Relaxed point defects in DyNaW2O8 (P2/c)

Each is one defect in a periodic cell, named by the atoms that it adds and removes. Nearby atoms may have rearranged, and its site needn't be the most stable one. Unless it was free, the lattice is the bulk crystal's, which may come from another functional.

W in place of one O atom (Dy8Na8O63W17, charge +5, atomic moments summing to 0.8 μB), loosely relaxed in r2SCAN:
96
Lattice="0 -11.2304 0 -0.4416 -5.6152 10.2639 -10.3449 -5.6152 0.2197" pbc="T T T"
O -1.292 -10.837 0.195
O -1.246 -5.216 0.186
O -3.46 -11.797 0.441
O -8.852 -11.992 0.532
O -3.373 -6.264 0.515
O -3.757 -3.6 0.627
O -3.804 -9.161 0.685
O -9.147 -8.947 0.655
O -8.995 -14.684 0.759
W -7.838 -4.976 1.244
W -7.876 -10.058 1.263
Na -5.174 -7.407 1.341
Dy -0.486 -7.143 1.296
Dy -0.205 -1.47 1.303
Na -4.844 -13.093 1.383
W -2.711 -10.228 1.483
W -2.616 -4.572 1.49
W -7.767 -13.237 1.563
O -6.719 -14.716 1.948
O -6.594 -9.188 2.02
O -1.445 -8.999 2.083
O -1.393 -3.323 2.066
O -6.911 -6.178 2.347
O -9.153 -16.495 2.65
O -1.454 -11.614 2.767
O -8.832 -10.599 2.823
O -1.392 -5.912 2.793
O -9.095 -13.329 3.005
O -3.655 -10.7 3.016
O -3.583 -5.015 3.021
O -3.87 -13.369 3.313
O -9.194 -7.848 3.259
O -3.893 -7.651 3.258
Dy -0.29 -9.789 3.829
Na -5.296 -9.367 3.93
W -8.003 -6.674 3.947
Dy -0.237 -4.111 3.872
Na -5.313 -15.119 3.997
W -7.843 -12.016 3.978
W -2.764 -12.287 4.083
W -2.781 -6.611 4.077
O -6.696 -13.23 4.438
O -1.479 -13.486 4.645
O -1.497 -7.848 4.573
O -6.838 -7.707 4.68
O -7.157 -16.203 4.83
O -7.026 -10.568 4.945
O -9.258 -11.715 5.216
O -9.22 -17.334 5.317
O -1.539 -10.839 5.303
O -1.533 -5.209 5.319
O -3.693 -11.829 5.63
O -3.696 -6.194 5.634
O -3.991 -14.748 5.83
O -9.33 -14.599 5.774
O -4.032 -9.165 5.802
O -9.312 -9.004 5.862
W -8.085 -15.761 6.373
Dy -0.38 -7.075 6.377
Na -5.44 -13.032 6.466
Dy -0.372 -12.717 6.451
W -8.064 -10.137 6.522
Na -5.389 -7.448 6.47
W -2.862 -15.781 6.627
W -2.897 -10.19 6.599
O -1.645 -8.933 7.133
O -6.927 -14.758 7.166
O -1.586 -14.572 7.199
O -7.085 -17.502 7.399
O -7.198 -11.869 7.361
O -6.985 -9.086 7.357
O -9.261 -16.41 7.903
O -1.636 -11.567 7.87
O -9.294 -10.765 7.872
O -1.616 -5.973 7.875
O -3.788 -16.222 8.184
O -3.807 -10.615 8.181
O -9.44 -13.468 8.348
O -4.157 -13.275 8.368
O -4.12 -7.661 8.379
O -9.36 -18.997 8.452
W -8.069 -17.791 8.846
W -8.119 -12.34 8.88
Dy -0.545 -9.667 8.901
Dy -0.471 -15.359 8.984
Na -5.557 -15.06 9.047
W -3.012 -12.244 9.139
Na -5.534 -9.444 9.071
W -2.969 -6.623 9.144
O -1.738 -13.497 9.66
O -7.032 -13.378 9.73
O -1.726 -7.86 9.734
O -7.497 -16.203 9.915
O -7.255 -10.755 9.995
O -7.099 -18.768 10.089
O -9.403 -11.716 10.408

W in place of one O atom (Dy8Na8O63W17, charge +7, atomic moments summing to 0.9 μB), loosely relaxed in r2SCAN:
96
Lattice="0 -11.2304 0 -0.4416 -5.6152 10.2639 -10.3449 -5.6152 0.2197" pbc="T T T"
O -1.337 -10.826 0.211
O -1.316 -5.207 0.206
O -9.023 -11.944 0.291
O -3.474 -11.816 0.447
O -3.405 -6.252 0.541
W -7.4 -9.194 0.606
O -8.983 -14.584 0.748
O -3.897 -9.181 0.712
O -9.171 -9.008 0.728
O -3.83 -3.578 0.672
W -7.806 -13.104 1.19
Dy -0.541 -7.147 1.299
Dy -0.232 -1.421 1.313
W -7.78 -4.918 1.357
Na -4.91 -13.029 1.45
W -2.763 -10.233 1.488
Na -5.071 -7.279 1.504
W -2.668 -4.547 1.497
O -6.838 -14.695 1.986
O -1.487 -9.011 2.085
O -1.46 -3.275 2.062
O -6.665 -9.169 2.16
O -6.895 -11.945 2.368
O -6.944 -6.23 2.376
O -9.18 -16.495 2.632
O -1.507 -11.623 2.785
O -1.356 -5.852 2.811
O -9.044 -13.054 2.909
O -3.705 -10.72 3.026
O -3.595 -5.044 3.04
O -9.232 -7.907 3.262
O -3.849 -7.692 3.302
O -3.976 -13.376 3.389
Dy -0.346 -9.838 3.865
Dy -0.394 -4.001 3.894
Na -5.33 -15.172 4.008
Na -5.298 -9.381 3.959
W -8.062 -6.715 3.976
W -2.864 -12.261 4.095
W -7.796 -12.215 4.106
W -2.754 -6.612 4.082
O -1.447 -7.848 4.55
O -1.562 -13.484 4.659
O -6.918 -7.741 4.743
O -7.17 -16.242 4.838
O -6.886 -13.476 4.799
O -7.007 -10.636 4.867
O -9.199 -11.704 5.214
O -9.295 -17.331 5.286
O -1.607 -10.85 5.327
O -1.494 -5.232 5.343
O -3.77 -11.795 5.648
O -3.653 -6.223 5.645
O -9.367 -14.625 5.793
O -4.065 -9.126 5.836
O -9.301 -9.007 5.823
O -4.004 -14.795 5.858
W -8.067 -15.767 6.374
Dy -0.47 -12.686 6.437
W -8.024 -10.099 6.428
Dy -0.408 -7.135 6.371
Na -5.407 -13.072 6.525
Na -5.413 -7.359 6.505
W -2.841 -15.806 6.635
W -2.948 -10.166 6.628
O -6.978 -14.746 7.241
O -1.585 -14.577 7.193
O -1.659 -8.937 7.159
O -7.232 -17.46 7.345
O -6.945 -9.071 7.269
O -7.181 -11.825 7.402
O -9.327 -16.372 7.904
O -1.682 -11.563 7.896
O -9.232 -10.719 7.882
O -1.574 -5.991 7.895
O -3.746 -16.256 8.191
O -3.852 -10.605 8.206
O -9.393 -19.076 8.358
O -9.368 -13.403 8.421
O -4.214 -13.264 8.401
O -4.095 -7.679 8.378
W -8.262 -17.778 8.809
Na -5.419 -15.106 8.906
W -8.205 -12.118 8.862
Dy -0.526 -15.356 9.015
Dy -0.618 -9.712 8.961
Na -5.553 -9.377 9.084
W -3.062 -12.234 9.159
W -2.962 -6.642 9.161
O -1.791 -13.498 9.661
O -1.709 -7.864 9.757
O -7.332 -16.233 9.888
O -7.061 -18.855 9.96
O -7.135 -13.368 9.955
O -7.21 -10.799 10.068
O -9.458 -11.549 10.357

W in place of one O atom (Dy8Na8O63W17, charge -1, atomic moments summing to 0.9 μB), loosely relaxed in r2SCAN:
96
Lattice="0 -11.2304 0 -0.4416 -5.6152 10.2639 -10.3449 -5.6152 0.2197" pbc="T T T"
O -1.315 -10.817 0.146
O -1.368 -5.208 0.181
O -9.108 -11.801 0.31
O -3.441 -11.849 0.49
O -3.5 -6.228 0.506
O -9.232 -14.623 0.582
O -3.77 -9.193 0.709
O -3.773 -3.552 0.685
O -9.144 -9.026 0.762
W -7.822 -15.84 1.247
W -7.832 -13.286 1.2
Dy -0.382 -7.105 1.309
Na -5.234 -7.43 1.409
Na -4.979 -13.043 1.479
W -7.777 -10.269 1.454
W -2.632 -10.235 1.497
Dy -10.319 -7.144 1.514
W -2.658 -4.57 1.534
O -6.56 -14.69 2.068
O -6.522 -9.236 2.074
O -1.414 -9.003 2.123
O -1.417 -3.362 2.12
O -6.887 -6.126 2.349
O -9.12 -16.435 2.602
O -1.39 -11.644 2.728
O -9.192 -10.733 2.728
O -1.478 -5.977 2.793
O -9.115 -13.509 2.952
O -3.588 -10.693 3.039
O -3.634 -5.036 3.066
O -3.776 -13.361 3.314
O -9.116 -7.846 3.294
O -3.889 -7.7 3.293
W -7.889 -12.091 3.668
Na -5.354 -15.016 3.943
W -7.871 -6.615 3.856
Dy -0.183 -4.14 3.921
Na -5.307 -9.454 3.989
Dy -10.439 -15.373 4.066
W -2.686 -12.26 4.087
W -2.786 -6.645 4.118
O -6.567 -13.041 4.316
O -1.492 -7.843 4.648
O -1.425 -13.452 4.681
O -6.732 -7.65 4.652
O -7.135 -10.508 4.835
O -7.067 -16.204 4.866
O -9.212 -17.238 5.195
O -9.277 -11.638 5.163
O -1.502 -10.786 5.289
O -1.6 -5.198 5.308
O -3.646 -11.82 5.629
O -3.74 -6.225 5.663
O -4.057 -14.784 5.849
O -9.283 -14.625 5.857
O -3.962 -9.154 5.851
O -9.338 -8.962 5.892
W -7.982 -15.841 6.447
Na -5.493 -12.979 6.414
W -8.063 -10.201 6.398
W -2.906 -15.805 6.646
Dy -10.559 -12.7 6.613
W -2.811 -10.181 6.65
Na -5.482 -7.438 6.572
Dy -10.582 -18.276 6.664
O -6.876 -14.725 7.182
O -1.657 -14.577 7.189
O -6.924 -9.177 7.224
O -1.573 -8.978 7.245
O -7.182 -17.408 7.419
O -7.23 -11.834 7.396
O -9.394 -10.859 7.749
O -9.369 -16.451 7.812
O -1.659 -6.034 7.838
O -1.688 -11.646 7.854
O -3.804 -16.238 8.224
O -3.815 -10.599 8.189
O -9.458 -19.07 8.441
O -9.402 -13.498 8.411
O -4.219 -13.26 8.374
O -4.083 -7.684 8.402
Dy -0.435 -15.396 8.901
W -8.237 -17.793 9.031
W -8.15 -12.275 8.97
Na -5.62 -15.081 9.107
Na -5.588 -9.392 9.091
W -3.06 -12.244 9.169
W -2.931 -6.66 9.196
Dy -10.696 -15.358 9.288
O -1.834 -13.497 9.722
O -6.989 -13.287 9.764
O -1.689 -7.873 9.786
O -6.965 -18.953 9.916
O -7.465 -16.245 9.946
O -7.334 -10.622 9.946
O -9.452 -11.669 10.328

W in place of one Na atom (Dy8Na7O64W17, charge +5), loosely relaxed in r2SCAN:
96
Lattice="0 -11.2304 0 -0.4416 -5.6152 10.2639 -10.3449 -5.6152 0.2197" pbc="T T T"
O -1.601 -10.919 0.192
O -1.289 -5.193 0.179
O -3.489 -6.083 0.445
O -3.974 -12.068 0.512
O -3.795 -9.186 0.723
O -9.094 -8.908 0.656
O -9.018 -14.574 0.753
O -4.003 -3.443 0.906
W -7.836 -10.079 1.169
W -7.798 -15.836 1.268
Dy -0.112 -1.442 1.28
W -5.23 -13.157 1.389
Na -5.226 -7.367 1.389
Dy -10.342 -12.673 1.496
W -2.658 -4.605 1.508
W -2.616 -10.084 1.609
O -6.448 -14.666 1.867
O -1.436 -3.345 2.026
O -6.659 -9.179 2.057
O -1.36 -8.912 2.121
O -6.471 -12.063 2.263
O -6.961 -6.073 2.335
O -9.167 -16.425 2.597
O -8.847 -10.917 2.589
O -1.495 -11.636 2.713
O -1.407 -5.942 2.667
O -4.122 -13.134 3.018
O -3.596 -10.58 3.112
O -3.537 -4.992 3.073
O -9.211 -7.866 3.22
O -3.834 -7.66 3.246
O -9.045 -13.489 3.256
W -7.853 -12.281 3.912
W -7.989 -6.642 3.851
Dy -10.495 -9.792 4.009
Na -5.359 -9.394 3.951
Dy -10.475 -15.39 4.114
Na -5.341 -15.205 4.076
W -2.799 -12.237 4.055
W -2.705 -6.643 4.072
O -1.623 -13.515 4.567
O -1.424 -7.842 4.595
O -6.839 -7.679 4.607
O -6.729 -13.345 4.668
O -7.144 -16.249 4.879
O -7.075 -10.65 4.87
O -9.286 -17.291 5.199
O -9.188 -11.728 5.177
O -1.61 -10.897 5.199
O -1.5 -5.191 5.284
O -3.728 -11.863 5.583
O -3.657 -6.216 5.614
O -3.935 -14.75 5.821
O -4 -9.165 5.82
O -9.336 -9.028 5.796
O -9.321 -14.632 5.902
W -8.032 -15.813 6.445
Dy -0.275 -12.789 6.411
W -8.054 -10.199 6.421
Dy -0.279 -7.083 6.413
Na -5.451 -7.414 6.452
W -2.842 -15.819 6.624
Na -5.446 -13.029 6.587
W -2.863 -10.201 6.597
O -1.577 -9.017 7.141
O -6.899 -14.774 7.224
O -1.563 -14.643 7.246
O -6.964 -9.128 7.226
O -7.235 -11.827 7.428
O -7.166 -17.473 7.458
O -9.284 -16.509 7.846
O -1.608 -11.675 7.842
O -9.393 -10.803 7.762
O -1.704 -6.107 7.873
O -3.825 -16.272 8.173
O -3.753 -10.639 8.163
O -9.469 -13.455 8.446
O -4.054 -13.298 8.429
O -4.164 -7.736 8.367
O -9.268 -19.127 8.475
Dy -0.424 -9.773 8.929
W -8.096 -17.847 8.985
Dy -0.408 -15.411 9.032
W -8.188 -12.257 8.967
Na -5.554 -9.589 8.963
Na -5.534 -15.005 9.089
W -3.05 -6.67 9.134
W -2.908 -12.26 9.189
O -1.683 -13.482 9.821
O -7.058 -13.27 9.795
O -1.851 -7.876 9.785
O -7.297 -16.19 9.932
O -6.768 -18.745 10.02
O -7.359 -10.605 9.968
O -9.398 -17.249 10.331
O -9.486 -11.554 10.375

W in place of one Na atom (Dy8Na7O64W17, charge +4, atomic moments summing to 1 μB), loosely relaxed in r2SCAN:
96
Lattice="0 -11.2304 0 -0.4416 -5.6152 10.2639 -10.3449 -5.6152 0.2197" pbc="T T T"
O -1.565 -10.911 0.184
O -1.302 -5.184 0.168
O -3.894 -12.063 0.514
O -3.488 -6.098 0.456
O -9.031 -14.577 0.75
O -3.793 -9.193 0.719
O -9.091 -8.917 0.664
O -3.981 -3.442 0.907
W -7.838 -10.099 1.179
W -7.788 -15.817 1.27
Dy -0.105 -1.442 1.278
W -5.227 -13.114 1.387
Na -5.227 -7.378 1.39
Dy -10.348 -12.673 1.499
W -2.665 -4.588 1.508
W -2.615 -10.102 1.599
O -6.474 -14.667 1.872
O -1.422 -3.348 2.028
O -6.661 -9.19 2.062
O -1.362 -8.92 2.113
O -6.56 -12.062 2.262
O -6.964 -6.093 2.321
O -9.152 -16.415 2.609
O -8.887 -10.909 2.595
O -1.483 -11.637 2.715
O -1.41 -5.944 2.673
O -4.09 -13.115 3.054
O -3.579 -10.566 3.116
O -3.545 -4.995 3.076
O -9.207 -7.862 3.223
O -3.84 -7.661 3.247
O -9.068 -13.491 3.262
W -7.98 -6.639 3.844
W -7.854 -12.289 3.895
Dy -10.5 -9.786 4.014
Na -5.355 -9.401 3.952
Dy -10.481 -15.393 4.109
Na -5.339 -15.184 4.056
W -2.79 -12.247 4.061
W -2.71 -6.642 4.07
O -1.594 -13.52 4.583
O -1.43 -7.842 4.597
O -6.83 -7.678 4.605
O -6.746 -13.354 4.674
O -7.134 -16.252 4.877
O -7.073 -10.658 4.866
O -9.279 -17.285 5.196
O -9.193 -11.716 5.172
O -1.597 -10.891 5.216
O -1.503 -5.195 5.289
O -3.722 -11.865 5.592
O -3.659 -6.22 5.615
O -3.945 -14.76 5.827
O -3.996 -9.169 5.821
O -9.327 -9.024 5.795
O -9.318 -14.63 5.894
W -8.034 -15.818 6.44
Dy -0.275 -12.78 6.41
W -8.053 -10.204 6.413
Dy -0.276 -7.08 6.411
Na -5.451 -7.418 6.46
W -2.842 -15.822 6.63
Na -5.446 -13.032 6.583
W -2.86 -10.205 6.602
O -1.578 -9.015 7.149
O -6.901 -14.78 7.223
O -1.571 -14.64 7.247
O -6.953 -9.14 7.218
O -7.172 -17.476 7.448
O -7.234 -11.831 7.427
O -9.297 -16.504 7.827
O -1.616 -11.671 7.845
O -9.392 -10.809 7.754
O -1.701 -6.099 7.872
O -3.824 -16.277 8.177
O -3.762 -10.64 8.165
O -9.463 -13.456 8.443
O -4.064 -13.297 8.434
O -4.147 -7.742 8.364
O -9.3 -19.132 8.458
Dy -0.416 -9.778 8.934
W -8.105 -17.86 8.98
Dy -0.396 -15.4 9.028
W -8.185 -12.254 8.971
Na -5.556 -9.568 8.985
Na -5.541 -15.015 9.091
W -3.043 -6.676 9.147
W -2.916 -12.257 9.196
O -1.687 -13.478 9.82
O -7.054 -13.272 9.793
O -1.827 -7.876 9.781
O -7.316 -16.178 9.927
O -6.803 -18.727 9.985
O -7.349 -10.608 9.966
O -9.411 -17.25 10.327
O -9.485 -11.556 10.368

W in place of one Dy atom (Dy7Na8O64W17, charge +3), loosely relaxed in r2SCAN:
96
Lattice="0 -11.2304 0 -0.4416 -5.6152 10.2639 -10.3449 -5.6152 0.2197" pbc="T T T"
O -1.323 -10.804 0.122
O -3.492 -11.753 0.474
O -3.477 -6.157 0.456
O -9.311 -11.942 0.558
O -3.705 -9.084 0.727
O -9.161 -8.995 0.709
O -9.225 -14.62 0.781
O -3.798 -3.449 0.775
W -7.817 -15.829 1.314
W -0.055 -7.441 1.279
Na -5.245 -12.966 1.411
W -7.899 -10.103 1.419
Na -5.21 -7.353 1.371
W -2.558 -4.488 1.365
W -2.638 -10.218 1.468
Dy -10.399 -7.041 1.5
O -6.659 -9.062 2.007
O -1.234 -9.006 2.001
O -6.754 -14.692 2.057
O -1.296 -3.383 2.073
O -1.154 -6.336 2.227
O -6.98 -11.769 2.326
O -6.961 -6.132 2.306
O -9.132 -16.418 2.66
O -1.42 -11.623 2.723
O -8.959 -10.534 2.897
O -3.563 -10.623 3.032
O -3.252 -5.121 3.02
O -9.272 -13.315 3.05
O -3.866 -13.317 3.258
O -9.188 -7.796 3.286
O -3.869 -7.733 3.257
Na -5.318 -15.085 3.902
W -7.9 -12.18 3.877
Dy -0.19 -9.812 3.876
Na -5.346 -9.449 3.92
W -7.924 -6.615 3.874
W -2.744 -12.269 4.058
W -2.768 -6.689 4.073
Dy -10.49 -9.632 4.164
O -1.413 -7.839 4.542
O -6.876 -13.357 4.615
O -6.783 -7.686 4.615
O -1.478 -13.46 4.665
O -7.087 -16.252 4.909
O -7.018 -10.686 4.913
O -9.245 -17.252 5.23
O -9.229 -11.643 5.197
O -1.528 -5.232 5.236
O -1.558 -10.822 5.29
O -3.709 -11.84 5.595
O -3.677 -6.321 5.6
O -3.977 -14.846 5.771
O -9.287 -14.59 5.82
O -4.02 -9.173 5.793
O -9.243 -8.961 5.887
W -8.076 -15.818 6.433
Dy -0.278 -12.681 6.449
Na -5.448 -13.082 6.522
W -8 -10.205 6.451
Na -5.448 -7.444 6.522
W -2.819 -15.821 6.611
Dy -10.616 -12.682 6.597
W -2.895 -10.207 6.594
O -1.61 -14.592 7.225
O -1.655 -8.963 7.161
O -6.921 -14.842 7.275
O -6.878 -9.169 7.253
O -7.217 -17.547 7.443
O -7.186 -11.835 7.45
O -9.366 -16.46 7.81
O -1.668 -11.645 7.85
O -9.338 -10.821 7.757
O -1.65 -6.023 7.816
O -3.809 -16.257 8.135
O -3.88 -10.69 8.132
O -9.416 -13.46 8.38
O -4.022 -13.361 8.43
O -4.11 -7.692 8.426
O -9.482 -19.067 8.504
Dy -0.408 -9.633 8.885
W -8.126 -17.917 8.97
W -8.153 -12.267 8.986
Na -5.575 -15.088 9.14
Na -5.55 -9.448 9.122
Dy -10.708 -21.042 9.169
W -3.002 -12.181 9.167
W -2.972 -6.62 9.169
O -7.023 -18.96 9.785
O -7.028 -13.312 9.785
O -1.706 -7.798 9.759
O -7.648 -16.35 10.026
O -1.626 -13.317 9.996
O -7.335 -10.617 10.015
O -1.94 -10.537 10.15
O -9.475 -11.621 10.321

W in place of one Dy atom (Dy7Na8O64W17, charge +2, atomic moments summing to 1 μB), loosely relaxed in r2SCAN:
96
Lattice="0 -11.2304 0 -0.4416 -5.6152 10.2639 -10.3449 -5.6152 0.2197" pbc="T T T"
O -1.327 -10.805 0.116
O -3.494 -6.161 0.447
O -9.19 -11.971 0.516
O -3.488 -11.755 0.47
O -3.721 -9.094 0.723
O -9.166 -9.015 0.699
O -9.218 -14.617 0.791
O -3.78 -3.474 0.778
W -7.829 -15.816 1.314
W -0.055 -7.414 1.28
Dy -0.054 -1.444 1.28
Na -5.234 -12.978 1.404
W -7.905 -10.137 1.397
Na -5.221 -7.363 1.378
W -2.55 -4.524 1.386
W -2.626 -10.203 1.468
O -6.676 -9.087 2.005
O -1.239 -9.003 1.991
O -6.736 -14.706 2.06
O -1.29 -3.401 2.082
O -6.964 -11.774 2.333
O -1.272 -6.356 2.266
O -6.966 -6.136 2.31
O -9.128 -16.418 2.666
O -1.415 -11.624 2.709
O -8.979 -10.567 2.875
O -3.552 -10.617 3.034
O -3.302 -5.1 3.035
O -9.269 -13.303 3.129
O -3.862 -7.742 3.249
O -3.863 -13.308 3.255
O -9.183 -7.801 3.285
Na -5.324 -15.075 3.905
W -7.901 -12.19 3.875
Dy -0.171 -9.782 3.87
Na -5.347 -9.453 3.917
W -7.921 -6.617 3.876
W -2.736 -6.693 4.028
W -2.737 -12.261 4.051
Dy -10.473 -9.644 4.165
O -1.405 -7.851 4.549
O -6.869 -13.351 4.637
O -6.776 -7.685 4.616
O -1.47 -13.453 4.657
O -7.082 -16.258 4.921
O -7.028 -10.667 4.919
O -9.244 -17.251 5.23
O -9.221 -11.616 5.227
O -1.515 -5.231 5.228
O -1.553 -10.808 5.272
O -3.703 -11.834 5.588
O -3.649 -6.312 5.572
O -3.982 -14.844 5.768
O -9.285 -14.6 5.843
O -4.025 -9.17 5.793
O -9.245 -8.944 5.892
Dy -0.282 -12.674 6.449
W -8.071 -15.831 6.451
Na -5.45 -13.064 6.523
W -8.007 -10.196 6.455
Na -5.447 -7.429 6.522
W -2.825 -15.833 6.595
Dy -10.614 -12.674 6.597
W -2.889 -10.199 6.591
O -1.612 -14.601 7.202
O -1.653 -8.946 7.154
O -6.917 -14.842 7.28
O -6.871 -9.167 7.253
O -7.245 -17.541 7.471
O -7.194 -11.83 7.457
O -9.38 -16.46 7.819
O -1.676 -11.618 7.819
O -9.344 -10.806 7.774
O -1.652 -6.022 7.816
O -3.814 -16.262 8.125
O -3.869 -10.67 8.126
O -9.426 -13.452 8.389
O -4.029 -13.353 8.406
O -4.117 -7.689 8.426
O -9.491 -19.079 8.497
Dy -0.426 -9.645 8.881
W -8.158 -17.922 9.014
W -8.16 -12.259 8.993
Na -5.57 -15.074 9.138
Na -5.546 -9.456 9.127
Dy -10.729 -21.012 9.177
W -2.997 -12.192 9.17
W -2.975 -6.62 9.168
O -7.032 -18.971 9.792
O -7.033 -13.306 9.788
O -1.711 -7.803 9.76
O -1.63 -13.307 9.916
O -7.597 -16.331 10.012
O -7.345 -10.614 10.012
O -1.918 -10.57 10.171
O -9.481 -11.622 10.335

Dy in place of one Na atom (Dy17Na15O128W32, charge +2), loosely relaxed in r2SCAN:
192
Lattice="9.9033 0 10.0442 10.7865 0 -10.4836 0.4416 11.2304 -10.2639" pbc="T T T"
O 9.818 10.824 -18.013
W 13.64 10.196 -17.116
Dy 11.071 7.084 -16.886
W 8.491 10.193 -16.677
O 9.747 8.977 -16.102
O 12.319 10.819 -15.786
O 12.271 7.858 -15.113
O 7.549 10.626 -15.124
Dy 10.952 9.777 -14.332
O 14.678 7.678 -13.764
O 9.632 7.858 -13.551
O 14.355 10.628 -13.541
O 12.243 6.002 -13.178
O 9.594 5.208 -12.898
O 9.585 10.819 -12.878
O 7.439 6.208 -12.556
O 12.157 8.977 -12.563
O 7.127 9.155 -12.338
W 13.43 4.585 -11.998
W 13.411 10.193 -11.989
Na 16.023 7.432 -11.9
Dy 10.843 1.447 -11.756
Dy 10.832 7.084 -11.778
W 3.078 10.192 -11.777
W 18.617 10.196 -11.762
Na 5.668 7.398 -11.654
W 8.281 4.576 -11.544
W 8.264 10.194 -11.548
O 14.55 9.156 -11.191
O 9.546 3.363 -10.98
O 9.517 8.983 -10.966
O 4.222 9.168 -10.978
O 14.319 6.174 -10.932
O 12.085 10.823 -10.651
O 12.134 5.21 -10.65
O 1.787 10.841 -10.405
O 9.498 6.017 -10.32
O 17.677 10.633 -10.207
O 12.104 2.252 -9.99
O 7.344 5.013 -9.99
O 17.351 7.681 -10.007
O 12.073 7.875 -10.019
O 7.297 10.658 -10
O 7.026 7.681 -9.773
W 13.309 6.677 -9.429
Na 15.905 9.45 -9.314
Dy 10.725 4.149 -9.204
Dy 10.727 9.779 -9.195
Na 5.557 9.427 -9.092
W 8.17 6.648 -8.981
O 14.455 7.683 -8.615
O 19.734 7.876 -8.602
O 9.426 2.252 -8.413
O 14.221 4.997 -8.404
O 4.089 7.683 -8.407
O 9.428 7.864 -8.412
O 14.131 10.633 -8.413
O 3.821 10.66 -8.18
O 12.009 0.419 -8.09
O 12.052 6.006 -8.078
O 9.391 5.213 -7.751
O 9.33 10.841 -7.776
O 17.489 6.175 -7.687
O 7.223 0.597 -7.422
O 11.972 3.365 -7.439
O 7.231 6.215 -7.426
O 11.939 8.974 -7.436
O 17.258 9.157 -7.433
O 6.913 3.55 -7.207
O 1.601 8.984 -7.214
O 6.896 9.168 -7.205
W 13.191 10.195 -6.858
W 13.193 4.578 -6.826
Na 15.787 7.434 -6.727
Dy 10.616 1.454 -6.635
Na 15.796 1.684 -6.64
W 2.835 4.576 -6.637
W 18.376 4.585 -6.623
Dy 10.622 7.08 -6.639
Na 5.448 1.788 -6.532
Na 5.449 7.404 -6.527
W 8.058 4.581 -6.415
W 8.039 10.192 -6.404
O 14.361 3.535 -6.083
O 14.334 9.167 -6.059
O 14.022 0.589 -5.836
O 9.312 3.363 -5.846
O 3.98 3.544 -5.849
O 14.034 6.206 -5.837
O 9.301 8.981 -5.848
O 3.991 9.159 -5.841
O 3.678 6.209 -5.625
O 11.884 5.189 -5.515
O 11.867 10.821 -5.518
O 19.564 6.002 -5.442
O 1.523 5.208 -5.282
O 9.261 0.406 -5.185
O 9.261 6.027 -5.186
O 17.427 5.011 -5.088
O 11.831 2.25 -4.868
O 7.113 5.015 -4.86
O 17.128 7.676 -4.857
O 11.832 7.857 -4.866
O 7.094 10.641 -4.857
O 17.153 2.08 -4.844
O 6.793 2.065 -4.638
O 6.796 7.689 -4.648
W 13.078 1.032 -4.282
W 13.089 6.652 -4.28
Na 15.674 3.817 -4.157
Na 15.685 9.444 -4.175
Dy 10.51 4.136 -4.068
W 18.274 6.649 -4.064
W 2.746 6.65 -4.072
Dy 10.51 9.767 -4.069
Na 5.345 3.821 -3.983
Na 5.339 9.445 -3.955
W 7.942 1.031 -3.855
W 7.933 6.652 -3.856
O 14.226 2.066 -3.497
O 19.555 2.247 -3.49
O 14.224 7.689 -3.487
O 3.865 2.082 -3.294
O 9.188 2.25 -3.268
O 13.908 5.015 -3.276
O 9.189 7.858 -3.27
O 13.927 10.643 -3.279
O 11.759 0.406 -2.951
O 3.593 5.012 -3.048
O 11.76 6.026 -2.951
O 9.137 5.189 -2.622
O 9.153 10.822 -2.618
O 17.345 0.601 -2.505
O 6.998 0.586 -2.301
O 11.71 3.363 -2.29
O 17.04 3.543 -2.29
O 6.987 6.205 -2.3
O 11.72 8.981 -2.29
O 1.423 3.354 -2.07
O 6.66 3.535 -2.057
O 6.688 9.166 -2.077
W 12.962 4.582 -1.72
Na 15.569 1.791 -1.604
Dy 10.404 1.453 -1.502
Na 5.226 1.685 -1.504
Dy 10.398 7.08 -1.497
W 7.826 4.577 -1.311
O 14.108 3.553 -0.927
O 13.797 0.598 -0.714
O 9.048 3.364 -0.698
O 3.842 3.559 -0.681
O 13.788 6.216 -0.71
O 9.083 8.975 -0.701
O 3.48 0.602 -0.496
O 11.629 5.213 -0.386
O 19.392 0.401 -0.27
O 8.968 6.006 -0.059
O 9.011 0.419 -0.047
O 16.926 2.069 0.275
O 11.593 2.251 0.277
O 6.8 4.995 0.267
O 11.592 7.864 0.276
O 6.477 2.092 0.54
W 12.857 1.035 0.84
W 12.85 6.649 0.845
Na 15.464 3.828 0.957
W 2.548 1.02 1.058
W 18.067 1.035 1.069
Dy 10.295 4.148 1.067
Dy 10.293 9.78 1.059
Dy 5.116 3.845 1.173
W 7.686 1.019 1.288
W 7.712 6.677 1.292
O 13.997 2.069 1.633
O 3.757 2.093 1.806
O 8.916 2.253 1.853
O 13.677 5.014 1.853
O 11.532 0.4 2.178
O 11.521 6.017 2.184
O 8.887 5.21 2.513
O 6.754 0.601 2.842
O 11.474 3.363 2.843
O 6.391 3.56 3.025
Dy 10.177 1.446 3.619
O 13.577 0.602 4.412
O 8.811 3.354 4.416
O 8.807 0.404 5.071
O 11.366 2.246 5.397
W 12.632 1.035 5.963
Dy 10.068 4.135 6.195
W 7.504 1.034 6.429
O 11.329 0.404 7.32
